Relaxed structures: Pm-3m Ba3SnO(100) on P63/mmc Ru(10-10)

3 cells of Ba3SnO(100) on 8 of Ru(10-10), with [010] along [1-210]; the film is strained by +4.6% and −0.7% in the plane and −1.1% along its normal. The learned potential PET-MAD placed the film on the substrate, for up to three pairs of terminations. DFT then relaxed up to 6 Å on each side of the interface, with the rest of the substrate held and the rest of the film rigid, and the same atoms of each slab alone.

The interface (27 Ba, 9 O, 80 Ru and 9 Sn atoms), relaxed in r2SCAN+rVV10:
125
Lattice="5.3983 0 0 0 17.0677 0 0 0 40.32" pbc="T T F"
Ru 0.001 3.196 7.387
Ru 2.7 3.196 7.387
Ru 0.001 7.463 7.387
Ru 2.7 7.463 7.387
Ru 0.001 11.73 7.387
Ru 2.7 11.73 7.387
Ru 0.001 15.996 7.387
Ru 2.7 15.996 7.387
Ru 1.352 1.063 8.049
Ru 4.051 1.063 8.049
Ru 1.352 5.33 8.049
Ru 4.051 5.33 8.049
Ru 1.352 9.597 8.049
Ru 4.051 9.597 8.049
Ru 1.352 13.863 8.049
Ru 4.051 13.863 8.049
Ru 1.349 3.199 9.573
Ru 4.048 3.199 9.573
Ru 1.349 7.466 9.573
Ru 4.048 7.466 9.573
Ru 1.349 11.732 9.573
Ru 4.048 11.732 9.573
Ru 1.349 15.999 9.573
Ru 4.048 15.999 9.573
Ru 0 1.065 10.342
Ru 2.699 1.065 10.342
Ru 0 5.332 10.342
Ru 2.699 5.332 10.342
Ru 0 9.598 10.342
Ru 2.699 9.598 10.342
Ru 0 13.865 10.342
Ru 2.699 13.865 10.342
Ru 2.698 3.2 11.927
Ru 5.397 3.2 11.927
Ru 2.698 7.466 11.927
Ru 5.397 7.466 11.927
Ru 2.698 11.733 11.927
Ru 5.397 11.733 11.927
Ru 2.698 16 11.927
Ru 5.397 16 11.927
Ru 1.348 1.065 12.69
Ru 4.05 1.066 12.69
Ru 1.348 5.332 12.69
Ru 4.05 5.332 12.69
Ru 1.348 9.597 12.689
Ru 4.048 9.597 12.687
Ru 1.347 13.868 12.688
Ru 4.049 13.868 12.686
Ru 1.343 3.198 14.285
Ru 4.059 3.198 14.286
Ru 1.345 7.458 14.282
Ru 4.055 7.459 14.282
Ru 1.36 11.734 14.261
Ru 4.035 11.733 14.259
Ru 1.347 16.004 14.283
Ru 4.054 16.004 14.284
Ru 2.701 1.069 14.993
Ru 2.702 5.328 14.992
Ru 2.7 9.597 15.014
Ru 5.398 9.589 15.013
Ru 2.7 13.868 15.021
Ru 5.397 13.879 15.021
Ru 0.002 1.06 15.074
Ru 0.002 5.335 15.073
Ru 2.7 3.198 16.522
Ru 2.698 7.454 16.512
Ru 2.699 11.732 16.541
Ru 5.391 11.731 16.468
Ru 2.698 16.011 16.515
Ru 0.001 3.198 16.596
Ru 0 7.517 16.628
Ru 0 15.946 16.631
Ru 1.347 1.042 17.313
Ru 4.057 1.04 17.313
Ru 1.347 5.355 17.312
Ru 4.058 5.356 17.313
Ru 1.318 9.654 17.305
Ru 4.083 9.653 17.305
Ru 1.319 13.805 17.312
Ru 4.078 13.805 17.312
Sn 0.081 11.737 19.108
Ba 2.725 3.2 19.537
Ba 2.718 8.092 19.461
Ba 2.719 15.356 19.467
Sn 0.017 0.637 19.637
Sn 0.017 5.752 19.638
Ba 2.746 11.759 21.773
Ba 0.036 9.006 21.997
Ba 0.035 14.471 22.014
O 2.731 8.889 22.166
O 2.74 14.478 22.156
Ba 2.735 0.419 22.251
Ba 0.031 3.201 22.253
O 2.731 3.171 22.294
Ba 2.732 6 22.267
Sn 0.034 0.344 24.816
Ba 2.733 3.189 24.816
Sn 0.034 6.033 24.816
Ba 2.733 8.878 24.816
Sn 0.034 11.723 24.816
Ba 2.733 14.567 24.816
Ba 2.733 0.344 27.507
Ba 0.034 3.189 27.507
O 2.733 3.189 27.507
Ba 2.733 6.033 27.507
Ba 0.034 8.878 27.507
O 2.733 8.878 27.507
Ba 2.733 11.723 27.507
Ba 0.034 14.567 27.507
O 2.733 14.567 27.507
Ba 2.728 3.181 30.209
Ba 2.728 8.87 30.209
Ba 2.728 14.559 30.209
Sn 0.031 0.343 30.404
Sn 0.031 6.033 30.404
Sn 0.031 11.722 30.404
O 2.728 3.196 32.741
O 2.728 8.885 32.741
O 2.728 14.574 32.741
Ba 2.728 0.333 32.851
Ba 2.728 6.022 32.851
Ba 2.728 11.712 32.851
Ba 0.025 3.185 32.951
Ba 0.025 8.874 32.951
Ba 0.025 14.564 32.951

The strained slab of Pm-3m Ba3SnO(100) alone (27 Ba, 9 O and 9 Sn atoms), relaxed in r2SCAN+rVV10:
45
Lattice="5.3983 0 0 0 17.0677 0 0 0 26.88" pbc="T T F"
Ba 2.73 3.161 6.669
Ba 2.731 8.851 6.666
Ba 2.73 14.54 6.666
Sn 0.031 0.318 7.174
Sn 0.031 6.009 7.174
Sn 0.033 11.698 7.172
O 2.73 3.159 9.347
O 2.731 8.849 9.347
O 2.73 14.537 9.347
Ba 2.73 0.32 9.432
Ba 0.032 3.166 9.417
Ba 2.73 6.012 9.432
Ba 0.032 8.855 9.416
Ba 2.731 11.7 9.431
Ba 0.032 14.544 9.416
Sn 0.035 0.316 12.126
Ba 2.734 3.16 12.126
Sn 0.035 6.005 12.126
Ba 2.734 8.849 12.126
Sn 0.035 11.694 12.126
Ba 2.734 14.539 12.126
Ba 2.734 0.316 14.817
Ba 0.035 3.16 14.817
O 2.734 3.16 14.817
Ba 2.734 6.005 14.817
Ba 0.035 8.849 14.817
O 2.734 8.849 14.817
Ba 2.734 11.694 14.817
Ba 0.035 14.539 14.817
O 2.734 14.539 14.817
Ba 2.728 3.153 17.519
Ba 2.728 8.842 17.519
Ba 2.728 14.531 17.519
Sn 0.031 0.315 17.714
Sn 0.031 6.004 17.714
Sn 0.031 11.693 17.714
O 2.729 3.167 20.051
O 2.729 8.857 20.051
O 2.729 14.546 20.051
Ba 2.729 0.305 20.16
Ba 2.729 5.994 20.16
Ba 2.729 11.683 20.16
Ba 0.025 3.157 20.261
Ba 0.025 8.846 20.261
Ba 0.025 14.535 20.261

The interface (27 Ba, 9 O, 80 Ru and 9 Sn atoms), relaxed in r2SCAN+rVV10:
125
Lattice="5.3983 0 0 0 17.0677 0 0 0 40.32" pbc="T T F"
Ru 0.001 3.196 7.171
Ru 2.7 3.196 7.171
Ru 0.001 7.463 7.171
Ru 2.7 7.463 7.171
Ru 0.001 11.73 7.171
Ru 2.7 11.73 7.171
Ru 0.001 15.996 7.171
Ru 2.7 15.996 7.171
Ru 1.352 1.063 7.832
Ru 4.051 1.063 7.832
Ru 1.352 5.33 7.832
Ru 4.051 5.33 7.832
Ru 1.352 9.597 7.832
Ru 4.051 9.597 7.832
Ru 1.352 13.863 7.832
Ru 4.051 13.863 7.832
Ru 1.349 3.199 9.356
Ru 4.048 3.199 9.356
Ru 1.349 7.466 9.356
Ru 4.048 7.466 9.356
Ru 1.349 11.732 9.356
Ru 4.048 11.732 9.356
Ru 1.349 15.999 9.356
Ru 4.048 15.999 9.356
Ru 0 1.065 10.126
Ru 2.699 1.065 10.126
Ru 0 5.332 10.126
Ru 2.699 5.332 10.126
Ru 0 9.598 10.126
Ru 2.699 9.598 10.126
Ru 0 13.865 10.126
Ru 2.699 13.865 10.126
Ru 2.698 3.2 11.71
Ru 5.397 3.2 11.71
Ru 2.698 7.466 11.71
Ru 5.397 7.466 11.71
Ru 2.698 11.733 11.71
Ru 5.397 11.733 11.71
Ru 2.698 16 11.71
Ru 5.397 16 11.71
Ru 1.349 1.071 12.451
Ru 4.048 1.07 12.466
Ru 1.349 5.337 12.468
Ru 4.048 5.337 12.474
Ru 1.349 9.596 12.468
Ru 4.048 9.596 12.473
Ru 1.349 13.862 12.452
Ru 4.048 13.863 12.466
Ru 1.348 16 14.041
Ru 4.048 16 14.045
Ru 1.349 3.208 14.063
Ru 4.048 3.211 14.064
Ru 1.349 7.465 14.084
Ru 4.048 7.465 14.081
Ru 1.349 11.725 14.061
Ru 4.048 11.723 14.064
Ru 0.006 1.068 14.776
Ru 2.691 1.068 14.776
Ru 2.716 5.327 14.831
Ru 5.381 5.327 14.831
Ru 2.716 9.604 14.828
Ru 5.381 9.604 14.827
Ru 0.005 13.864 14.775
Ru 2.692 13.864 14.775
Ru 0.029 16.002 16.329
Ru 2.667 16.002 16.328
Ru 0.004 3.176 16.361
Ru 2.695 3.176 16.361
Ru 2.751 7.464 16.387
Ru 5.345 7.464 16.386
Ru 0.004 11.755 16.36
Ru 2.695 11.755 16.36
Ru 4.046 1.026 16.988
Ru 1.349 5.386 17.006
Ru 1.349 9.546 17.003
Ru 4.046 13.918 16.989
Ru 1.349 1.097 17.057
Ru 4.05 9.694 17.146
Ru 1.349 13.832 17.056
Ru 4.05 5.237 17.165
Ba 1.369 4.343 19.617
Ba 4.072 7.445 19.642
Ba 1.368 10.489 19.643
Ba 1.363 15.946 19.595
O 4.061 4.764 19.794
O 4.061 10.238 19.846
Ba 4.07 13.101 19.777
Ba 4.07 1.578 19.856
O 4.08 16.04 20.146
Ba 4.07 4.681 22.343
Ba 4.068 10.164 22.385
Sn 1.37 1.765 22.532
Sn 1.371 7.427 22.548
Sn 1.369 13.054 22.519
Ba 4.064 15.832 22.492
Ba 4.07 1.731 25.156
Ba 1.371 4.576 25.156
O 4.07 4.576 25.156
Ba 4.07 7.42 25.156
Ba 1.371 10.265 25.156
O 4.07 10.265 25.156
Ba 4.07 13.11 25.156
Ba 1.371 15.954 25.156
O 4.07 15.954 25.156
Sn 1.371 1.731 27.847
Ba 4.07 4.576 27.847
Sn 1.371 7.42 27.847
Ba 4.07 10.265 27.847
Sn 1.371 13.11 27.847
Ba 4.07 15.954 27.847
Ba 4.059 1.737 30.496
Ba 1.369 4.587 30.518
Ba 4.059 7.426 30.496
Ba 1.369 10.276 30.518
Ba 4.059 13.115 30.496
Ba 1.369 15.965 30.518
O 4.053 4.584 30.659
O 4.053 10.273 30.659
O 4.053 15.962 30.659
Sn 1.36 1.742 32.857
Sn 1.36 7.432 32.857
Sn 1.36 13.121 32.857
Ba 4.062 4.577 33.329
Ba 4.062 10.267 33.329
Ba 4.062 15.956 33.329

The strained slab of Pm-3m Ba3SnO(100) alone (27 Ba, 9 O and 9 Sn atoms), relaxed in r2SCAN+rVV10:
45
Lattice="5.3983 0 0 0 17.0677 0 0 0 26.88" pbc="T T F"
Ba 1.385 4.59 6.486
Ba 1.383 10.279 6.49
Ba 1.385 15.969 6.487
Ba 4.084 1.821 6.745
Ba 4.084 7.51 6.746
Ba 4.084 13.2 6.743
O 4.082 4.413 6.823
O 4.086 10.102 6.824
O 4.082 15.791 6.823
Sn 1.385 1.722 9.266
Sn 1.386 7.412 9.267
Sn 1.385 13.101 9.266
Ba 4.085 4.612 9.369
Ba 4.084 10.304 9.37
Ba 4.085 15.99 9.369
Ba 4.086 1.732 12.069
Ba 1.387 4.577 12.069
O 4.086 4.577 12.069
Ba 4.086 7.422 12.069
Ba 1.387 10.266 12.069
O 4.086 10.266 12.069
Ba 4.086 13.111 12.069
Ba 1.387 15.956 12.069
O 4.086 15.956 12.069
Sn 1.387 1.732 14.759
Ba 4.086 4.577 14.759
Sn 1.387 7.422 14.759
Ba 4.086 10.266 14.759
Sn 1.387 13.111 14.759
Ba 4.086 15.956 14.759
Ba 4.074 1.738 17.409
Ba 1.385 4.588 17.431
Ba 4.074 7.428 17.409
Ba 1.385 10.277 17.431
Ba 4.074 13.117 17.409
Ba 1.385 15.966 17.431
O 4.069 4.585 17.572
O 4.069 10.275 17.572
O 4.069 15.964 17.572
Sn 1.375 1.744 19.77
Sn 1.375 7.433 19.77
Sn 1.375 13.122 19.77
Ba 4.078 4.579 20.242
Ba 4.078 10.268 20.242
Ba 4.078 15.957 20.242
